Relaxed surfaces of NaTe4Ni20Ta4Cu4 (I4/mmm)

Miller indices refer to the conventional cell with roughly a = 3.6 Å, c = 69.9 Å. A slab's termination, or an adsorbate's site, needn't be the most stable one. Unless it was free, the lattice is the bulk crystal's, which may come from another functional.

A (105) slab (12 Cu, 3 Na, 60 Ni, 12 Ta and 12 Te atoms), relaxed in r2SCAN+rVV10 with the first 55 atoms held:
99
Lattice="3.6563 0 0 -1.8281 35.6784 0 0 0 29.2302" pbc="T T F"
Ni 0 19.747 11.882
Ni 1.828 26.856 11.875
Ni 0 6.096 12.047
Ni 0 34.665 12.054
Te 0 14.235 12.312
Cu 1.828 21.372 12.313
Te 0 28.549 12.324
Ta 0 0.722 12.514
Ni 1.828 7.779 12.493
Ni 0 22.995 12.743
Ni 1.828 15.891 12.751
Ni 0 9.484 12.945
Ni 1.828 2.379 12.953
Ni 0 17.596 13.203
Ta 1.828 24.653 13.182
Cu 0 4.003 13.383
Te 1.828 11.14 13.383
Te 0 32.504 13.372
Ni 1.828 19.278 13.649
Ni 0 26.388 13.642
Ni 1.828 5.628 13.814
Ni 1.828 34.197 13.821
Cu 0 20.905 14.08
Ni 1.828 0.231 14.275
Ta 0 7.279 14.251
Ni 0 15.422 14.518
Ni 1.828 22.527 14.51
Na 1.828 30.058 14.615
Ni 0 1.911 14.72
Ni 1.828 9.015 14.712
Ta 1.828 17.159 14.979
Ni 0 24.207 14.955
Cu 1.828 3.533 15.15
Ni 0 18.81 15.416
Ni 1.828 25.92 15.409
Ni 0 5.159 15.581
Ni 0 33.728 15.588
Te 0 13.298 15.847
Cu 1.828 20.435 15.847
Te 0 27.612 15.858
Ni 1.828 6.842 16.027
Ta 1.828 35.464 16.048
Ni 1.828 14.954 16.286
Ni 0 22.059 16.277
Ni 1.828 1.442 16.487
Ni 0 8.547 16.479
Ni 0 16.659 16.738
Ta 1.828 23.716 16.717
Cu 0 3.066 16.917
Te 1.828 10.203 16.918
Te 0 31.567 16.906
Ni 1.828 18.342 17.184
Ni 0 25.451 17.177
Ni 1.828 4.691 17.348
Ni 1.828 33.26 17.355
Ni 0 17.722 7.469
Ta 1.828 19.299 7.961
Te 0 15.439 8.517
Ni 0 20.822 8.523
Cu 1.828 22.412 8.641
Te 0 35.165 8.858
Ni 1.828 17.038 9.109
Ni 0 23.847 9.359
Ni 0 18.648 9.686
Ta 1.828 25.506 9.692
Ni 1.828 20.277 10.154
Ni 0 27.15 10.162
Ni 1.828 35.193 10.409
Cu 0 21.844 10.639
Na 1.828 32.516 10.695
Ni 1.828 1.16 10.818
Ni 0 16.384 10.904
Ni 1.828 23.449 10.99
Ni 0 2.827 11.283
Ni 0 25.125 11.439
Ta 1.828 18.091 11.461
Cu 1.828 4.452 11.69
Cu 0 19.985 17.54
Ta 0 6.346 17.769
Ni 0 34.991 17.791
Ni 1.828 21.611 17.947
Ni 0 0.989 18.24
Ni 1.828 8.054 18.326
Ni 0 23.278 18.412
Na 1.828 27.6 18.535
Cu 1.828 2.594 18.591
Ni 1.828 24.923 18.821
Ni 0 4.161 19.076
Ni 0 32.966 19.069
Ni 1.828 5.789 19.545
Ta 1.828 34.61 19.538
Ni 1.828 0.59 19.871
Ni 0 7.399 20.122
Te 0 24.952 20.372
Cu 0 2.026 20.589
Ni 1.828 3.616 20.707
Te 1.828 8.999 20.713
Ta 0 5.138 21.269
Ni 1.828 6.715 21.761

A (105) slab (20 Cu, 5 Na, 100 Ni, 20 Ta and 20 Te atoms), relaxed in r2SCAN+rVV10 with the first 55 atoms held:
165
Lattice="3.6563 0 0 -1.8281 35.6784 0 0 0 36.2986" pbc="T T F"
Ni 0 18.81 15.416
Ni 1.828 25.92 15.409
Ni 0 5.159 15.581
Ni 0 33.728 15.588
Te 0 13.298 15.847
Cu 1.828 20.435 15.847
Te 0 27.612 15.858
Ni 1.828 6.842 16.027
Ta 1.828 35.464 16.048
Ni 1.828 14.954 16.286
Ni 0 22.059 16.277
Ni 1.828 1.442 16.487
Ni 0 8.547 16.479
Ni 0 16.659 16.738
Ta 1.828 23.716 16.717
Cu 0 3.066 16.917
Te 1.828 10.203 16.918
Te 0 31.567 16.906
Ni 1.828 18.342 17.184
Ni 0 25.451 17.177
Ni 1.828 4.691 17.348
Ni 1.828 33.26 17.355
Cu 0 19.968 17.615
Ta 0 6.342 17.786
Ni 0 34.973 17.809
Ni 1.828 21.59 18.045
Ni 0 14.486 18.053
Na 1.828 29.121 18.149
Ni 1.828 8.079 18.246
Ni 0 0.974 18.254
Ta 1.828 16.222 18.513
Ni 0 23.27 18.49
Cu 1.828 2.596 18.684
Ni 1.828 24.983 18.944
Ni 0 17.873 18.951
Ni 0 4.223 19.115
Ni 0 32.791 19.122
Te 0 12.361 19.381
Cu 1.828 19.498 19.381
Te 0 26.676 19.392
Ni 1.828 5.905 19.561
Ta 1.828 34.527 19.582
Ni 1.828 14.017 19.82
Ni 0 21.122 19.812
Ni 1.828 0.505 20.021
Ni 0 7.61 20.013
Ni 0 15.722 20.272
Ta 1.828 22.779 20.251
Te 0 30.63 20.441
Cu 0 2.129 20.452
Te 1.828 9.266 20.452
Ni 1.828 17.405 20.718
Ni 0 24.514 20.711
Ni 1.828 3.754 20.882
Ni 1.828 32.323 20.889
Ni 0 18.026 7.447
Ta 1.828 19.621 7.988
Cu 1.828 22.521 8.242
Te 0 15.687 8.361
Ni 0 21.081 8.68
Te 0 35.268 8.862
Ni 1.828 17.259 9.026
Ni 0 23.527 9.361
Ta 1.828 25.139 9.492
Ni 0 18.819 9.698
Ni 0 26.788 9.8
Ni 1.828 20.378 10.267
Ni 1.828 35.294 10.418
Na 1.828 32.619 10.571
Ni 1.828 1.242 10.844
Ni 0 16.493 10.802
Cu 0 21.781 10.917
Ni 1.828 23.33 11.078
Ni 0 2.873 11.294
Ta 1.828 18.135 11.434
Ni 0 24.991 11.374
Ni 1.828 26.696 11.58
Cu 1.828 4.456 11.703
Te 0 28.438 11.695
Ni 0 19.704 12.017
Ni 0 34.728 12.034
Ni 0 6.048 12.15
Te 0 14.331 12.161
Ta 0 0.797 12.543
Cu 1.828 21.337 12.512
Ni 1.828 7.672 12.556
Ni 1.828 15.923 12.668
Ni 0 9.271 12.823
Te 1.828 10.842 12.89
Ni 0 23.025 12.9
Ni 1.828 2.409 13.016
Ni 0 17.56 13.193
Ta 1.828 24.698 13.195
Te 0 32.523 13.243
Cu 0 3.998 13.409
Ni 0 26.466 13.497
Ni 1.828 19.219 13.695
Ni 1.828 5.593 13.842
Ni 1.828 34.196 13.781
Na 1.828 29.693 14.089
Ta 0 7.27 14.24
Cu 0 20.897 14.151
Ni 1.828 0.214 14.315
Ni 0 15.395 14.472
Ni 1.828 22.578 14.569
Ni 1.828 9.043 14.676
Ni 0 1.92 14.764
Ta 1.828 17.12 14.978
Ni 0 24.276 14.983
Cu 1.828 3.536 15.186
Cu 0 19.029 21.112
Ta 0 5.445 21.321
Ni 0 33.967 21.316
Ni 1.828 20.645 21.534
Ni 0 13.521 21.623
Ni 1.828 35.665 21.73
Ni 1.828 7.169 21.826
Ni 0 22.35 21.983
Cu 1.828 1.667 22.148
Ta 1.828 15.294 22.059
Na 1.828 28.55 22.21
Ni 0 16.971 22.457
Ni 1.828 24.046 22.517
Ni 0 3.345 22.603
Ni 0 31.777 22.802
Cu 1.828 18.566 22.89
Ni 1.828 5.004 23.106
Te 0 25.72 23.055
Ta 1.828 33.545 23.104
Ni 0 20.155 23.282
Te 0 11.722 23.409
Ni 0 35.217 23.399
Ni 1.828 13.293 23.476
Ni 0 6.641 23.631
Ni 0 14.892 23.743
Cu 0 1.227 23.787
Ta 1.828 21.767 23.756
Te 1.828 8.234 24.138
Ni 1.828 16.516 24.149
Ni 1.828 2.86 24.282
Ni 0 23.515 24.265
Cu 0 18.109 24.595
Te 0 29.805 24.604
Ni 1.828 31.547 24.718
Ta 0 4.43 24.865
Ni 0 33.252 24.925
Ni 1.828 19.691 25.005
Ni 1.828 34.913 25.221
Cu 1.828 0.783 25.381
Ni 1.828 6.072 25.497
Ni 0 21.322 25.455
Na 1.828 25.624 25.728
Ni 1.828 22.949 25.88
Ni 0 2.186 26.032
Ni 0 31.454 26.499
Ni 1.828 3.745 26.601
Ta 1.828 33.103 26.807
Ni 0 34.716 26.938
Ni 0 5.306 27.272
Te 0 22.975 27.437
Ni 1.828 1.484 27.619
Te 1.828 6.878 27.937
Cu 0 0.043 28.057
Ta 0 2.944 28.31
Ni 1.828 4.538 28.851
